Relaxed structures: Fm-3m LiF(100) on F-43m YNiBi(100)

5 cells of LiF(100) on 2 of YNiBi(100), with [031] along [001]; the film is strained by +2.5% and +2.5% in the plane and −1.3% along its normal. The learned potential PET-MAD placed the film on the substrate, for up to three pairs of terminations. DFT then relaxed up to 6 Å on each side of the interface, with the rest of the substrate held and the rest of the film rigid, and the same atoms of each slab alone.

The interface (14 Bi, 45 F, 45 Li, 14 Ni and 14 Y atoms), relaxed in r2SCAN+rVV10:
132
Lattice="4.5449 4.5449 0 -4.5449 4.5449 0 0 0 53.76" pbc="T T F"
Ni -2.271 4.554 7.229
Bi 2.27 2.324 8.312
Bi 2.271 6.78 8.314
Y 0.021 4.552 8.455
Y 4.52 4.551 8.455
Ni 0.002 2.277 10.001
Ni 0.002 6.823 10.002
Bi -0.002 0.004 11.623
Y -2.274 2.275 11.586
Bi -0.001 4.547 11.622
Y -2.272 6.816 11.584
Ni -2.273 4.545 13.208
Ni 2.272 4.545 13.208
Y 0 0 14.815
Bi -2.272 2.272 14.815
Bi 2.272 2.272 14.815
Y 0 4.545 14.815
Ni 0 2.272 16.422
Ni 0 6.817 16.422
Bi 0 0 18.029
Y -2.272 2.272 18.029
Y 2.272 2.272 18.029
Bi 0 4.545 18.029
Ni -2.273 4.545 19.635
Ni 2.272 4.545 19.635
Y 0 0 21.242
Bi -2.272 2.272 21.242
Bi 2.272 2.272 21.242
Y 0 4.545 21.242
Ni 0 2.272 22.849
Ni 0 6.817 22.849
Bi -0.004 4.557 24.449
Bi 0.005 9.08 24.449
Y -2.257 2.274 24.458
Y 2.258 2.273 24.458
Ni -2.272 4.547 26.047
Ni 2.273 4.546 26.029
Y 0.055 4.548 27.633
Y 4.49 4.547 27.63
Bi -2.228 6.785 27.711
Bi 2.227 6.854 27.709
Ni -0.001 2.276 28.953
F 3.678 4.123 30.819
F 0.85 4.976 30.815
Li 1.896 3.18 30.875
Li 2.634 5.918 30.873
Li -0.009 6.821 30.885
F -0.008 2.277 30.979
F -2.753 3.21 31.022
Li -0.992 4.113 31.046
Li -3.571 4.985 31.048
F -1.809 5.889 31.024
Li -0.008 2.277 32.928
Li -2.754 3.158 32.926
F 1.822 3.208 32.87
F -0.903 4.085 32.928
Li 3.629 4.104 32.857
F -3.659 5.014 32.928
Li 0.9 4.995 32.857
Li -1.808 5.941 32.927
F 2.705 5.892 32.869
F -0.008 6.822 32.891
Li 1.815 3.2 34.841
F 3.625 4.094 34.849
F 0.902 5.005 34.848
Li 2.713 5.9 34.841
Li -0.009 6.822 34.847
F -0.009 2.277 34.856
F -2.736 3.181 34.856
Li -0.912 4.097 34.86
Li -3.65 5.003 34.861
F -1.827 5.919 34.856
Li -0.009 2.277 36.81
Li -2.736 3.186 36.81
F 1.809 3.186 36.81
F -0.918 4.095 36.81
Li 3.627 4.095 36.81
F -3.645 5.004 36.81
Li 0.9 5.004 36.81
Li -1.827 5.913 36.81
F 2.718 5.913 36.81
F -0.009 6.822 36.81
F -0.009 2.277 38.767
F -2.736 3.186 38.767
Li 1.809 3.186 38.767
Li -0.918 4.095 38.767
F 3.627 4.095 38.767
Li -3.645 5.004 38.767
F 0.9 5.004 38.767
F -1.827 5.913 38.767
Li 2.718 5.913 38.767
Li -0.009 6.822 38.767
Li -0.009 2.277 40.724
Li -2.736 3.186 40.724
F 1.809 3.186 40.724
F -0.918 4.095 40.724
Li 3.627 4.095 40.724
F -3.645 5.004 40.724
Li 0.9 5.004 40.724
Li -1.827 5.913 40.724
F 2.718 5.913 40.724
F -0.009 6.822 40.724
F -0.009 2.277 42.681
F -2.736 3.186 42.681
Li 1.809 3.186 42.681
Li -0.918 4.095 42.681
F 3.627 4.095 42.681
Li -3.645 5.004 42.681
F 0.9 5.004 42.681
F -1.827 5.913 42.681
Li 2.718 5.913 42.681
Li -0.009 6.822 42.681
F 1.811 3.186 44.641
F -0.916 4.095 44.641
F -3.643 5.004 44.641
F 2.72 5.913 44.641
F -0.007 6.822 44.641
Li -0.003 2.281 44.654
Li -2.73 3.19 44.654
Li 3.633 4.099 44.654
Li 0.906 5.008 44.654
Li -1.821 5.917 44.654
F -0.005 2.278 46.64
F -2.732 3.187 46.64
Li 1.81 3.187 46.562
Li -0.917 4.096 46.562
F 3.631 4.096 46.64
Li -3.644 5.005 46.562
F 0.904 5.005 46.64
F -1.823 5.914 46.64
Li 2.719 5.913 46.562
Li -0.008 6.822 46.562

The strained slab of Fm-3m LiF(100) alone (45 F and 45 Li atoms), relaxed in r2SCAN+rVV10:
90
Lattice="4.5449 4.5449 0 -4.5449 4.5449 0 0 0 28.8" pbc="T T F"
F -0.019 2.284 6.542
F -2.746 3.194 6.542
F 3.616 4.101 6.541
F 0.89 5.011 6.541
F -1.837 5.918 6.542
Li 1.794 3.193 6.601
Li -0.934 4.102 6.602
Li -3.655 5.008 6.602
Li 2.708 5.917 6.6
Li -0.022 6.827 6.601
Li -0.023 2.283 8.512
Li -2.751 3.191 8.514
F 1.799 3.193 8.528
F -0.928 4.102 8.528
Li 3.613 4.101 8.514
F -3.656 5.011 8.528
Li 0.887 5.009 8.513
Li -1.839 5.919 8.514
F 2.707 5.919 8.528
F -0.019 6.829 8.528
F -0.02 2.284 10.483
F -2.747 3.193 10.483
Li 1.793 3.192 10.486
Li -0.933 4.101 10.485
F 3.616 4.102 10.483
Li -3.659 5.011 10.485
F 0.889 5.011 10.483
F -1.838 5.92 10.483
Li 2.705 5.919 10.486
Li -0.023 6.828 10.486
Li -0.022 2.284 12.446
Li -2.748 3.193 12.446
F 1.796 3.193 12.446
F -0.931 4.102 12.446
Li 3.614 4.102 12.446
F -3.658 5.011 12.446
Li 0.887 5.011 12.446
Li -1.839 5.92 12.446
F 2.705 5.92 12.446
F -0.022 6.829 12.446
F -0.022 2.284 14.403
F -2.748 3.193 14.403
Li 1.796 3.193 14.403
Li -0.931 4.102 14.403
F 3.614 4.102 14.403
Li -3.658 5.011 14.403
F 0.887 5.011 14.403
F -1.839 5.92 14.403
Li 2.705 5.92 14.403
Li -0.022 6.829 14.403
Li -0.022 2.284 16.36
Li -2.748 3.193 16.36
F 1.796 3.193 16.36
F -0.931 4.102 16.36
Li 3.614 4.102 16.36
F -3.658 5.011 16.36
Li 0.887 5.011 16.36
Li -1.839 5.92 16.36
F 2.705 5.92 16.36
F -0.022 6.829 16.36
F -0.022 2.284 18.317
F -2.748 3.193 18.317
Li 1.796 3.193 18.317
Li -0.931 4.102 18.317
F 3.614 4.102 18.317
Li -3.658 5.011 18.317
F 0.887 5.011 18.317
F -1.839 5.92 18.317
Li 2.705 5.92 18.317
Li -0.022 6.829 18.317
Li -0.016 2.288 20.29
Li -2.743 3.197 20.29
F 1.798 3.193 20.277
F -0.929 4.102 20.277
Li 3.62 4.106 20.29
F -3.656 5.011 20.277
Li 0.893 5.015 20.29
Li -1.834 5.924 20.29
F 2.707 5.92 20.277
F -0.02 6.829 20.277
Li 1.798 3.193 22.198
Li -0.929 4.103 22.198
Li -3.656 5.011 22.198
Li 2.707 5.92 22.198
Li -0.02 6.829 22.198
F -0.018 2.285 22.276
F -2.745 3.194 22.276
F 3.618 4.103 22.276
F 0.891 5.012 22.276
F -1.836 5.921 22.276
